Relaxed structures from a DFT study of Ti on Hf's site near the interface of amorphous HfO2 on amorphous SiO2

They can include metastable forms and reference structures, such as a clean host or a free molecule. Learned potentials proposed many of the starting structures, and made any amorphous part.

A periodic cell (Hf39O150Si35Ti, charge -2, net moment 2 μB), relaxed in r2SCAN:
225
Lattice="11 0 0 0 11 0 0 0 24.3671" pbc="T T T"
Ti 3.468 0.067 0.021
O 7.005 3.707 0.025
O 5.334 10.266 0.032
Hf 7.988 7.378 0.14
Si 8.017 2.435 0.185
O 1.133 3.417 0.539
O 0.652 8.991 0.464
O 7.115 1.313 0.98
Hf 4.223 7.65 1.021
O 9.315 2.892 1.065
Hf 10.611 4.739 1.201
O 6.173 8.01 1.241
O 2.012 0.24 1.528
O 8.677 5.841 1.467
O 8.89 8.651 1.454
Hf 7.289 10.1 1.476
Hf 0.047 10.621 1.489
O 4.204 1.166 1.696
Hf 2.427 2.299 1.941
O 9.107 0.131 1.981
O 0.629 5.994 2.342
O 3.12 8.871 2.419
O 3.379 6.509 2.492
O 4.277 3.448 2.586
Hf 5.755 1.994 2.732
O 0.205 1.446 2.838
O 5.805 10.826 2.802
O 7.42 3.11 2.967
O 0.206 9.144 2.983
Hf 3.668 10.665 3.035
Hf 9.247 1.918 3.05
O 9.823 4.203 3.23
Hf 7.913 5.049 3.213
O 1.557 3.581 3.329
Hf 1.681 7.693 3.396
Hf 9.348 8.348 3.411
O 7.542 9.261 3.393
O 5.996 5.585 3.641
Hf 4.03 5.107 3.742
O 2.713 1.249 3.843
O 8.125 0.678 4.296
Hf 0.395 5.022 4.349
O 8.304 6.749 4.36
O 10.834 7.082 4.438
O 5.489 1.54 4.69
O 2.194 5.97 4.694
Hf 6.461 10.237 4.784
Hf 1.169 2.016 4.862
O 4.407 10.032 4.853
O 9.994 2.361 5.08
O 2.126 8.686 5.114
O 9.438 9.127 5.315
O 0.288 0.218 5.445
O 3.934 3.859 5.381
O 7.612 4.467 5.444
O 6.096 8.281 5.451
O 4.478 6.33 5.579
Hf 6.536 6.342 5.644
O 1.279 3.848 5.811
Hf 9.22 0.3 5.958
O 10.168 5.272 6.072
Hf 4.033 8.399 6.123
Hf 9.794 7.285 6.226
Hf 4.451 2.135 6.317
O 2.441 1.593 6.53
Hf 9.04 3.586 6.495
Hf 2.757 5.104 6.63
O 7.298 10.613 6.604
Hf 0.965 9.861 6.717
O 8.404 1.77 7.089
O 8.009 6.798 7.082
O 0.412 7.932 7.224
O 2.822 9.674 7.38
O 4.892 0.456 7.466
O 3.17 6.962 7.516
O 5.927 2.794 7.594
O 9.92 10.215 7.576
O 5.072 8.682 7.88
O 0.018 2.943 8.006
O 3.409 3.591 7.955
O 1.257 5.454 8.057
O 5.786 5.687 8.103
Hf 6.804 0.888 8.155
O 1 0.216 8.364
Hf 1.788 2.048 8.427
O 8.795 4.161 8.438
Hf 1.669 7.369 8.835
Hf 7.763 5.93 8.928
Hf 4.019 10.287 8.948
Hf 5.098 3.923 9.215
Hf 10.827 4.538 9.194
O 9.745 6.385 9.318
Hf 4.885 7.302 9.305
O 3.332 1.204 9.495
O 6.115 10.371 9.544
Hf 10.264 10.608 9.506
O 8.444 0.997 9.567
O 3.19 8.452 9.694
O 0.434 8.848 9.703
O 6.925 7.494 9.817
O 3.765 5.736 9.938
O 5.957 2.104 10.044
O 6.886 4.509 10.168
O 1.407 3.502 10.259
Hf 7.996 2.777 10.489
O 1.058 6.223 10.532
O 9.067 9.194 10.563
O 0.042 0.912 10.759
O 9.838 3.606 10.852
Hf 10.373 7.58 10.923
Hf 7.083 9.295 10.921
O 4.011 3.58 11.011
O 5.15 8.277 11.294
O 3.913 10.534 11.261
Hf 4.237 1.613 11.362
Hf 2.576 4.99 11.412
Hf 0.291 2.52 11.783
O 8.982 6.573 12.027
Si 4.197 9.248 12.187
O 7.313 10.784 12.168
O 2.397 1.828 12.312
O 7.91 2.31 12.371
O 0.322 7.935 12.599
O 5.458 1.527 12.908
O 0.97 4.261 12.941
Si 7.016 1.114 13.017
O 3.439 5.839 13.005
O 7.267 8.188 13.027
O 2.939 8.627 13.003
Si 8.395 7.055 13.421
O 5.183 9.713 13.427
O 0.284 1.762 13.658
Si 1.834 1.366 13.784
O 2.01 10.803 14.002
Si 0.057 7.602 14.138
Si 6.139 8.646 14.155
O 9.587 4.133 14.281
O 7.695 5.898 14.307
Si 0.192 4.528 14.369
Si 4.288 6.014 14.352
O 5.323 7.282 14.398
O 9.463 7.816 14.391
Si 2.339 9.292 14.364
O 7.467 0.868 14.561
O 5.062 4.601 14.605
O 0.399 6.107 14.606
O 2.724 2.156 14.866
O 1.02 8.591 14.971
Si 8.395 4.747 15.21
O 6.99 9.36 15.342
O 3.432 9.272 15.56
O 3.437 6.268 15.734
O 0.665 3.84 15.757
O 7.2 3.799 15.806
Si 7.616 10.831 15.767
Si 5.577 3.909 15.979
Si 3.336 2.002 16.347
O 4.886 2.463 16.266
O 9.146 10.859 16.341
O 9.179 5.389 16.474
O 3.054 0.509 16.863
O 0.237 1.432 16.851
O 6.75 0.321 17.04
Si 3.34 9.942 17.024
Si 0.834 2.947 17.082
O 5.043 4.834 17.223
Si 4.176 6.218 17.182
O 2.437 2.914 17.347
O 5.281 7.381 17.413
Si 9.951 0.67 17.5
O 4.718 9.864 17.786
O 2.316 9.092 17.936
Si 8.917 5.746 18.021
O 7.583 6.585 18.134
O 9.079 1.85 18.231
Si 6.133 10.415 18.208
O 3.074 6.508 18.333
O 0.096 3.504 18.424
Si 6.421 7.57 18.549
O 7.01 9.081 18.495
O 10.142 6.603 18.604
O 10.366 10.666 18.704
O 8.664 4.384 18.843
Si 2.584 7.913 19.027
Si 9.642 3.132 19.067
O 5.941 0.281 19.533
O 1.214 7.633 19.757
O 5.905 7.194 20.038
Si 10.675 7.286 19.965
O 3.65 8.444 20.135
Si 9.868 10.276 20.208
O 9.901 8.668 20.309
O 8.351 10.756 20.463
Si 6.97 0.534 20.738
O 9.664 2.874 20.675
O 7.191 2.119 20.796
Si 4.724 7.649 21.063
O 10.528 6.25 21.193
O 10.79 0.025 21.3
Si 8.345 2.877 21.633
O 3.939 6.378 21.663
O 7.776 4.344 21.968
O 6.286 0.044 22.099
O 5.376 8.598 22.205
O 1.081 2.047 22.471
O 5.148 4.291 22.639
Si 0.517 0.512 22.665
O 2.523 4.331 22.731
Si 10.723 6.739 22.744
O 1.076 7.684 22.67
O 1.779 10.422 22.846
Si 3.862 5.271 22.858
O 8.548 2.079 23.039
Si 6.651 4.66 23.112
Si 6.103 9.772 23.072
O 9.418 7.538 23.181
Si 1.917 3.023 23.481
O 6.756 6.194 23.488
Si 1.625 8.905 23.587
O 10.841 5.493 23.769
O 7.511 9.348 23.762
O 10.694 0.432 24.023
O 3.169 8.749 24.042
O 3.05 2.123 24.184
O 3.943 6.033 24.265

A periodic cell (Hf39O150Si35Ti, charge -4), relaxed in r2SCAN:
225
Lattice="11 0 0 0 11 0 0 0 24.3671" pbc="T T T"
Ti 3.532 0.009 0.117
Si 8.032 2.422 0.164
Hf 7.988 7.336 0.214
O 1.17 3.402 0.547
O 0.62 8.988 0.47
O 7.124 1.29 0.922
O 9.341 2.853 1.022
Hf 4.183 7.691 1.087
Hf 10.574 4.726 1.207
O 6.134 8.089 1.227
O 8.738 5.786 1.381
O 2.011 0.246 1.451
O 8.901 8.643 1.463
Hf 7.344 10.108 1.493
Hf 0.043 10.622 1.519
O 4.235 1.187 1.621
Hf 2.472 2.33 1.948
O 9.112 0.14 1.975
O 0.581 5.986 2.366
O 3.333 6.477 2.482
O 3.045 8.823 2.484
O 4.28 3.43 2.594
Hf 5.78 2 2.703
O 5.846 10.848 2.765
O 0.207 1.397 2.863
O 7.437 3.099 2.917
Hf 3.679 10.64 2.942
O 0.219 9.152 3.003
Hf 9.259 1.938 3.067
O 9.883 4.092 3.196
O 1.588 3.568 3.337
Hf 7.944 5.066 3.309
Hf 1.661 7.642 3.443
Hf 9.379 8.344 3.448
O 7.575 9.274 3.4
O 5.963 5.632 3.478
O 2.73 1.234 3.784
Hf 4.057 5.124 3.752
O 8.156 0.683 4.304
Hf 0.36 5.009 4.355
O 8.355 6.828 4.462
O 10.851 7.073 4.507
O 5.519 1.538 4.668
O 2.177 5.934 4.703
Hf 1.191 2.011 4.837
O 4.403 10.009 4.779
Hf 6.454 10.24 4.77
O 10.016 2.334 5.104
O 2.108 8.646 5.168
O 3.972 3.861 5.405
O 7.601 4.389 5.407
O 6.102 8.33 5.431
O 9.473 9.14 5.375
O 0.339 0.205 5.482
Hf 6.591 6.334 5.468
O 4.447 6.361 5.532
O 1.294 3.823 5.823
Hf 9.269 0.274 5.951
O 10.153 5.236 6.109
Hf 4.089 8.396 6.106
Hf 4.481 2.122 6.272
Hf 9.746 7.269 6.253
O 2.485 1.589 6.505
Hf 9.021 3.557 6.488
Hf 2.768 5.123 6.607
O 7.329 10.58 6.597
Hf 1.01 9.782 6.699
O 8.431 1.734 7.098
O 7.935 6.676 7.102
O 0.402 7.894 7.289
O 2.886 9.74 7.3
O 4.929 0.453 7.43
O 5.969 2.757 7.586
O 3.186 6.97 7.553
O 9.96 10.236 7.609
O 5.08 8.69 7.908
O 0.022 2.897 8.048
O 3.414 3.605 7.966
Hf 6.847 0.826 8.122
O 1.261 5.42 8.077
O 5.636 5.626 8.311
O 1.085 0.177 8.435
Hf 1.811 2.048 8.376
O 8.775 4.111 8.453
Hf 7.695 5.881 8.943
Hf 1.701 7.292 8.927
Hf 3.999 10.324 8.905
Hf 5.126 3.806 9.162
Hf 10.805 4.532 9.19
O 9.657 6.359 9.319
Hf 4.821 7.322 9.308
O 3.384 1.276 9.491
O 6.111 10.366 9.532
Hf 10.318 10.562 9.524
O 8.46 0.938 9.568
O 3.151 8.58 9.665
O 6.88 7.464 9.845
O 0.428 8.782 9.764
O 3.399 6.024 10.027
O 5.974 2.052 10.077
O 6.896 4.427 10.192
O 1.396 3.477 10.281
Hf 8.026 2.729 10.457
O 9.038 9.171 10.549
O 0.873 6.122 10.569
O 0 0.859 10.856
O 9.835 3.597 10.864
Hf 10.298 7.529 10.913
Hf 7.058 9.286 10.882
O 4.022 3.667 10.962
O 5.111 8.313 11.308
O 3.915 10.608 11.301
Hf 4.251 1.67 11.359
Hf 2.502 4.987 11.431
Hf 0.277 2.511 11.777
O 8.94 6.53 12.078
Si 4.173 9.298 12.191
O 7.26 10.743 12.188
O 2.412 1.893 12.334
O 7.956 2.259 12.355
O 0.28 7.922 12.586
O 5.474 1.57 12.92
Si 7.02 1.103 13
O 0.924 4.281 12.958
O 7.219 8.166 13.037
O 2.898 8.665 12.982
O 3.396 5.817 13.053
Si 8.354 7.055 13.448
O 5.136 9.721 13.472
O 0.294 1.798 13.69
Si 1.842 1.412 13.792
O 2.019 10.848 14.016
Si 0.014 7.622 14.122
Si 6.105 8.647 14.159
O 9.563 4.131 14.319
Si 2.3 9.32 14.343
Si 0.165 4.553 14.377
O 7.668 5.912 14.37
Si 4.26 6.008 14.375
O 5.284 7.286 14.432
O 9.423 7.844 14.4
O 7.489 0.861 14.549
O 5.059 4.606 14.646
O 0.35 6.135 14.626
O 2.739 2.186 14.886
O 0.97 8.633 14.943
Si 8.384 4.756 15.247
O 6.986 9.354 15.34
O 3.377 9.266 15.556
Si 7.638 10.82 15.744
O 0.679 3.89 15.767
O 3.416 6.249 15.768
O 7.197 3.806 15.858
Si 5.573 3.91 16.014
O 4.891 2.46 16.306
O 9.169 10.85 16.333
Si 3.336 2.01 16.366
O 9.192 5.398 16.495
O 0.245 1.47 16.808
O 3.035 0.516 16.876
O 6.784 0.318 17.021
Si 3.324 9.946 17.01
Si 0.84 2.978 17.073
Si 4.163 6.21 17.207
O 5.034 4.827 17.264
O 2.439 2.929 17.363
O 5.27 7.373 17.425
Si 9.984 0.683 17.472
O 4.73 9.871 17.718
Si 8.926 5.76 18.037
O 2.324 9.099 17.951
O 7.592 6.602 18.128
O 9.105 1.857 18.209
Si 6.134 10.42 18.174
O 0.101 3.521 18.419
O 3.063 6.505 18.357
O 6.987 9.081 18.506
O 10.148 6.616 18.624
Si 6.415 7.565 18.555
O 10.477 10.698 18.663
O 8.664 4.39 18.842
Si 2.591 7.92 19.042
Si 9.648 3.139 19.06
O 5.939 0.324 19.473
O 1.22 7.654 19.774
O 5.911 7.162 20.035
Si 10.679 7.312 19.985
O 3.679 8.45 20.123
Si 9.928 10.319 20.158
O 9.911 8.71 20.275
O 8.412 10.842 20.267
Si 7.026 0.569 20.632
O 7.207 2.156 20.733
O 9.673 2.892 20.664
Si 4.734 7.635 21.064
O 10.518 6.286 21.207
O 10.803 0.046 21.293
Si 8.343 2.902 21.615
O 3.926 6.372 21.639
O 7.765 4.364 21.946
O 6.445 10.987 21.982
O 5.396 8.595 22.177
O 1.065 2.055 22.479
Si 0.507 0.524 22.688
O 2.548 4.309 22.737
O 5.148 4.316 22.65
O 1.077 7.702 22.678
Si 10.731 6.732 22.781
Si 3.855 5.289 22.87
O 1.764 10.436 22.872
O 8.543 2.08 22.996
Si 6.159 9.78 22.999
Si 6.657 4.676 23.117
O 9.411 7.502 23.228
Si 1.936 3.001 23.495
O 6.745 6.21 23.485
Si 1.601 8.925 23.607
O 10.914 5.462 23.744
O 7.504 9.347 23.776
O 10.659 0.418 24.022
O 3.153 8.838 24.091
O 3.068 2.067 24.157
O 3.911 6.109 24.238
O 5.294 10.422 24.18
O 7.019 3.694 24.362

A periodic cell (Hf39O150Si35Ti, charge -3, net moment 1 μB), relaxed in r2SCAN:
225
Lattice="11 0 0 0 11 0 0 0 24.3671" pbc="T T T"
O 7.129 3.929 0.031
Ti 3.619 10.998 0
Si 8.016 2.508 0.151
O 0.606 8.999 0.47
O 1.205 3.411 0.552
O 7.056 1.384 0.862
O 9.359 2.919 0.966
O 8.853 5.957 1.082
Hf 10.641 4.822 1.156
Hf 4.288 7.587 1.222
O 6.267 6.763 1.407
O 2.06 0.127 1.478
O 8.678 8.699 1.487
Hf 0.032 10.62 1.539
O 4.306 1.039 1.589
O 5.149 9.425 1.611
Hf 7.284 10.29 1.622
Hf 2.406 2.174 1.937
O 9.118 0.262 1.98
O 4.136 3.375 2.427
Hf 7.382 5.31 2.384
O 0.613 6.019 2.41
O 2.846 8.809 2.522
O 3.347 6.496 2.605
O 0.306 1.505 2.781
Hf 5.729 2.134 2.816
O 7.388 3.24 2.784
Hf 3.788 10.488 2.916
Hf 9.334 2.142 3.037
O 9.778 4.301 3.016
O 0.03 9.073 3.009
O 6.025 0.156 3.061
O 1.728 3.615 3.399
Hf 9.216 8.225 3.437
Hf 1.544 7.63 3.482
O 7.546 9.356 3.502
Hf 3.698 4.901 3.718
O 5.746 5.214 3.654
O 2.806 1.178 3.785
O 7.971 6.55 3.874
O 8.377 0.895 4.368
Hf 0.198 4.887 4.421
O 10.609 6.973 4.547
O 5.558 1.788 4.807
O 2.017 5.927 4.773
O 4.383 9.997 4.803
Hf 1.295 2.026 4.886
O 10.214 2.801 4.931
Hf 6.396 10.206 4.891
O 2.045 8.649 5.211
O 3.871 3.844 5.44
Hf 6.486 6.189 5.362
O 6.034 8.229 5.387
O 9.348 8.983 5.373
O 0.284 0.282 5.508
O 4.403 6.298 5.574
O 1.309 3.816 5.901
O 7.383 4.423 5.885
Hf 9.246 0.088 5.957
Hf 4.037 8.338 6.133
O 10.112 5.25 6.232
Hf 4.509 2.189 6.41
Hf 8.979 3.54 6.527
Hf 9.851 7.27 6.46
O 2.506 1.57 6.557
O 7.342 10.524 6.644
Hf 2.737 5.135 6.662
Hf 1.074 9.848 6.729
O 7.917 6.809 6.955
O 8.552 1.65 7.061
O 0.524 7.942 7.342
O 2.939 9.783 7.304
O 5.002 0.441 7.415
O 3.173 6.997 7.577
O 10.015 10.105 7.621
O 6.027 2.74 7.719
O 5.101 8.665 7.878
O 3.455 3.61 7.995
O 0.027 2.9 8.081
O 1.267 5.441 8.112
Hf 6.909 0.847 8.163
O 5.613 5.645 8.3
O 1.082 0.198 8.447
Hf 1.814 2.071 8.434
O 8.782 4.111 8.492
Hf 7.673 5.905 8.787
Hf 4.065 10.348 8.913
Hf 1.733 7.309 9.006
O 9.666 6.442 9.145
Hf 5.151 3.831 9.248
Hf 10.791 4.54 9.189
Hf 4.84 7.332 9.316
O 3.422 1.276 9.491
O 6.16 10.364 9.521
Hf 10.35 10.553 9.545
O 8.476 1.005 9.58
O 3.187 8.618 9.664
O 6.916 7.458 9.796
O 0.455 8.796 9.819
O 3.384 6.057 10.049
O 5.987 2.079 10.171
O 6.914 4.489 10.173
O 1.407 3.469 10.28
Hf 8.022 2.781 10.509
O 9.043 9.182 10.538
O 0.828 6.101 10.574
O 0.018 0.862 10.855
O 9.846 3.629 10.887
Hf 10.266 7.511 10.889
Hf 7.076 9.272 10.906
O 4.021 3.679 10.999
O 5.137 8.301 11.289
O 3.973 10.608 11.287
Hf 4.261 1.667 11.405
Hf 2.488 4.986 11.454
Hf 0.278 2.515 11.791
O 8.911 6.525 12.033
Si 4.196 9.288 12.177
O 7.275 10.758 12.171
O 2.405 1.882 12.33
O 7.956 2.272 12.397
O 0.255 7.899 12.554
O 2.904 8.663 12.938
Si 7.031 1.096 13.029
O 5.479 1.554 12.959
O 0.947 4.269 12.96
O 3.403 5.823 13.036
O 7.226 8.162 13.034
Si 8.35 7.031 13.427
O 5.157 9.701 13.455
O 0.289 1.79 13.687
Si 1.837 1.399 13.792
O 2.019 10.834 13.985
Si 0.017 7.605 14.099
Si 6.111 8.629 14.169
O 9.579 4.121 14.3
O 7.668 5.878 14.332
Si 2.311 9.307 14.312
Si 0.178 4.542 14.383
Si 4.268 5.988 14.364
O 5.295 7.264 14.421
O 9.425 7.809 14.377
O 7.494 0.824 14.573
O 5.058 4.579 14.616
O 0.369 6.124 14.609
O 2.737 2.175 14.876
O 0.979 8.62 14.903
Si 8.385 4.729 15.224
O 6.982 9.332 15.354
O 3.404 9.252 15.505
O 3.403 6.22 15.738
O 7.195 3.777 15.824
O 0.688 3.878 15.769
Si 7.645 10.79 15.78
Si 5.571 3.88 15.986
O 4.896 2.426 16.279
O 9.186 10.801 16.339
Si 3.34 1.982 16.355
O 9.181 5.373 16.478
O 3.032 0.483 16.84
O 0.255 1.448 16.783
Si 3.339 9.915 16.971
O 6.813 0.283 17.075
Si 0.848 2.952 17.069
O 5.02 4.795 17.231
Si 4.132 6.165 17.186
O 2.448 2.899 17.357
O 5.211 7.349 17.423
Si 10.003 0.656 17.462
O 4.736 9.859 17.695
O 2.323 9.046 17.867
Si 8.876 5.717 18.019
O 7.51 6.507 18.085
O 9.104 1.829 18.166
Si 6.14 10.362 18.204
O 3.007 6.436 18.315
O 0.101 3.487 18.415
Si 6.375 7.51 18.541
O 6.988 9.009 18.482
O 10.065 6.598 18.628
O 10.519 10.714 18.68
O 8.648 4.342 18.822
Si 9.64 3.098 19.033
Si 2.557 7.872 18.971
O 5.92 0.182 19.556
O 1.173 7.647 19.686
Si 10.643 7.318 19.95
O 5.875 7.127 20.024
O 3.633 8.398 20.053
Si 9.943 10.32 20.161
O 9.889 8.715 20.252
O 8.436 10.856 20.256
O 9.643 2.828 20.635
Si 7.023 0.494 20.688
O 7.156 2.096 20.727
Si 4.685 7.624 21.029
O 10.54 6.341 21.22
O 10.822 10.996 21.333
Si 8.301 2.865 21.565
O 3.901 6.339 21.613
O 7.742 4.339 21.854
O 5.282 8.633 22.115
O 6.575 10.933 22.093
O 1.042 2.067 22.476
O 1.171 7.796 22.65
Si 0.529 0.522 22.704
O 5.174 4.359 22.733
O 2.592 4.265 22.754
Si 10.805 6.865 22.753
Si 3.85 5.31 22.877
O 1.829 10.481 22.92
O 8.486 2.128 22.994
Si 6.705 4.781 23.028
O 6.857 6.35 23.15
Si 5.681 9.954 23.053
O 9.509 7.719 23.175
Si 1.942 2.978 23.491
O 0.005 5.614 23.732
Si 1.667 8.965 23.66
O 10.695 0.429 24.054
O 3.027 1.949 24.128
O 6.927 9.35 24.062
O 3.844 6.166 24.225
O 3.203 8.897 24.205
Hf 7.957 7.51 24.346

A periodic cell (Hf39O150Si35Ti, charge -2), relaxed in r2SCAN:
225
Lattice="11 0 0 0 11 0 0 0 24.3671" pbc="T T T"
O 7.117 3.937 0.043
Si 8.008 2.514 0.156
O 1.244 3.388 0.524
O 0.61 9.014 0.47
O 7.056 1.394 0.891
O 9.362 2.928 0.956
Hf 10.643 4.831 1.147
O 8.865 5.954 1.058
Hf 4.301 7.564 1.232
O 2.083 0.141 1.363
O 4.322 0.931 1.439
O 6.268 6.705 1.382
O 8.63 8.682 1.516
Hf 0.014 10.62 1.542
Hf 7.28 10.285 1.663
O 5.237 9.293 1.773
O 9.124 0.255 1.984
Hf 2.373 2.184 1.965
O 4.133 3.318 2.393
Hf 7.396 5.297 2.372
O 0.63 6 2.408
O 2.811 8.824 2.501
O 3.368 6.506 2.626
O 0.339 1.486 2.724
Hf 5.758 2.144 2.83
O 7.411 3.225 2.803
Hf 3.831 10.429 2.916
Hf 9.35 2.151 3.038
O 9.777 4.306 3.01
O 0.02 9.069 3.001
O 5.995 0.168 3.067
O 1.738 3.588 3.382
Hf 1.543 7.618 3.491
Hf 9.22 8.225 3.471
O 5.755 5.168 3.634
O 7.598 9.423 3.568
O 2.82 1.141 3.723
Hf 3.716 4.882 3.713
O 7.963 6.555 3.855
O 8.402 0.938 4.37
Hf 0.205 4.875 4.423
O 10.618 6.959 4.549
O 5.573 1.802 4.808
O 2.031 5.902 4.758
O 4.363 9.987 4.801
Hf 1.324 2.011 4.911
O 10.26 2.794 4.907
Hf 6.374 10.206 4.928
O 2.05 8.624 5.205
O 3.858 3.807 5.409
Hf 6.501 6.173 5.356
O 6.028 8.223 5.375
O 9.389 8.96 5.407
O 0.303 0.275 5.492
O 4.421 6.26 5.562
Hf 9.257 0.07 5.948
O 1.322 3.803 5.891
O 7.395 4.404 5.856
Hf 4.037 8.311 6.138
O 10.123 5.227 6.22
Hf 4.531 2.189 6.431
Hf 8.985 3.52 6.52
Hf 9.869 7.24 6.489
O 2.524 1.558 6.555
O 7.367 10.504 6.643
Hf 2.753 5.117 6.661
Hf 1.085 9.843 6.734
O 7.918 6.789 6.937
O 8.571 1.631 7.054
O 0.541 7.943 7.347
O 2.958 9.774 7.281
O 5.032 0.42 7.378
O 3.183 6.98 7.567
O 10.041 10.134 7.623
O 6.051 2.729 7.726
O 5.112 8.652 7.867
O 3.482 3.603 7.976
O 0.045 2.885 8.063
O 1.278 5.432 8.09
Hf 6.93 0.837 8.171
O 5.623 5.637 8.302
O 1.124 0.178 8.452
Hf 1.825 2.056 8.454
O 8.792 4.107 8.468
Hf 7.68 5.901 8.788
Hf 4.079 10.342 8.898
Hf 1.745 7.296 9.009
O 9.684 6.449 9.095
Hf 10.803 4.528 9.17
Hf 5.168 3.824 9.26
Hf 4.851 7.327 9.319
O 3.467 1.284 9.467
O 6.169 10.359 9.51
O 8.49 1 9.581
O 3.196 8.617 9.643
Hf 10.369 10.542 9.555
O 6.927 7.458 9.787
O 0.469 8.782 9.823
O 3.383 6.062 10.053
O 6.005 2.077 10.175
O 6.933 4.485 10.168
O 1.42 3.458 10.266
Hf 8.035 2.773 10.515
O 9.057 9.177 10.536
O 0.826 6.077 10.552
O 0.046 0.87 10.832
O 9.858 3.629 10.869
Hf 10.271 7.493 10.881
Hf 7.088 9.27 10.91
O 4.029 3.68 10.996
O 5.142 8.304 11.276
O 3.973 10.608 11.269
Hf 4.27 1.663 11.409
Hf 2.492 4.982 11.461
Hf 0.285 2.517 11.791
O 8.888 6.526 12.001
Si 4.198 9.29 12.165
O 7.283 10.767 12.156
O 2.413 1.89 12.325
O 7.974 2.274 12.4
O 0.274 7.834 12.541
O 2.907 8.664 12.924
Si 7.043 1.098 13.027
O 5.49 1.558 12.952
O 0.936 4.268 12.965
O 3.391 5.824 13.044
O 7.227 8.172 13.025
Si 8.345 7.027 13.407
O 5.161 9.708 13.438
O 0.293 1.776 13.676
Si 1.845 1.4 13.789
O 2.045 10.838 13.977
Si 0.028 7.581 14.094
Si 6.108 8.633 14.161
O 9.568 4.137 14.31
O 7.654 5.88 14.312
O 9.433 7.791 14.349
Si 2.318 9.307 14.302
Si 0.171 4.534 14.397
Si 4.259 5.997 14.372
O 5.289 7.27 14.408
O 7.503 0.821 14.565
O 5.044 4.588 14.626
O 0.383 6.113 14.64
O 2.73 2.191 14.873
O 0.979 8.624 14.876
Si 8.367 4.746 15.226
O 6.97 9.333 15.351
O 3.409 9.245 15.5
O 0.657 3.843 15.779
O 7.184 3.789 15.828
O 3.407 6.244 15.751
Si 7.629 10.791 15.777
Si 5.56 3.893 15.997
O 4.886 2.441 16.287
Si 3.333 1.99 16.352
O 9.161 10.787 16.355
O 9.137 5.413 16.484
O 3.04 0.485 16.818
O 0.238 1.413 16.822
Si 3.337 9.919 16.962
O 6.777 0.305 17.054
Si 0.829 2.924 17.084
O 5.012 4.808 17.244
Si 4.137 6.186 17.2
O 2.429 2.885 17.365
O 5.231 7.357 17.438
Si 9.97 0.634 17.486
O 4.721 9.856 17.717
O 2.304 9.066 17.854
Si 8.86 5.711 18.039
O 9.071 1.806 18.191
O 7.508 6.513 18.186
Si 6.13 10.379 18.191
O 3.015 6.472 18.332
O 0.082 3.464 18.427
O 7.012 9.043 18.449
Si 6.383 7.553 18.561
O 10.071 6.56 18.653
O 10.436 10.685 18.72
O 8.627 4.321 18.814
Si 9.619 3.082 19.039
Si 2.534 7.906 18.968
O 5.92 0.177 19.56
O 1.146 7.686 19.68
Si 10.631 7.309 19.961
O 5.871 7.254 20.062
O 3.583 8.453 20.073
Si 9.893 10.288 20.206
O 9.838 8.682 20.283
O 8.396 10.824 20.424
O 9.623 2.822 20.646
Si 6.971 0.506 20.729
O 7.129 2.105 20.733
Si 4.644 7.691 21.038
O 10.572 6.348 21.249
O 10.837 10.95 21.347
Si 8.279 2.867 21.568
O 3.9 6.374 21.6
O 7.729 4.342 21.869
O 6.398 0.031 22.135
O 5.179 8.696 22.175
O 0.985 2.092 22.463
Si 0.492 0.541 22.703
O 2.568 4.304 22.704
O 5.156 4.383 22.747
O 1.195 7.848 22.652
Si 10.835 6.896 22.768
Si 3.836 5.343 22.855
O 8.457 2.121 22.998
Si 6.691 4.795 23.036
O 1.855 10.556 22.971
O 6.853 6.367 23.14
Si 5.631 9.979 23.113
O 9.525 7.729 23.204
Si 1.92 3.018 23.424
Si 1.694 8.991 23.684
O 0.061 5.653 23.755
O 3.081 1.967 23.929
O 10.669 0.428 24.054
O 6.877 9.379 24.084
O 3.802 6.188 24.209
O 3.229 8.97 24.231
Ti 3.499 0.171 24.302
Hf 7.956 7.508 24.347
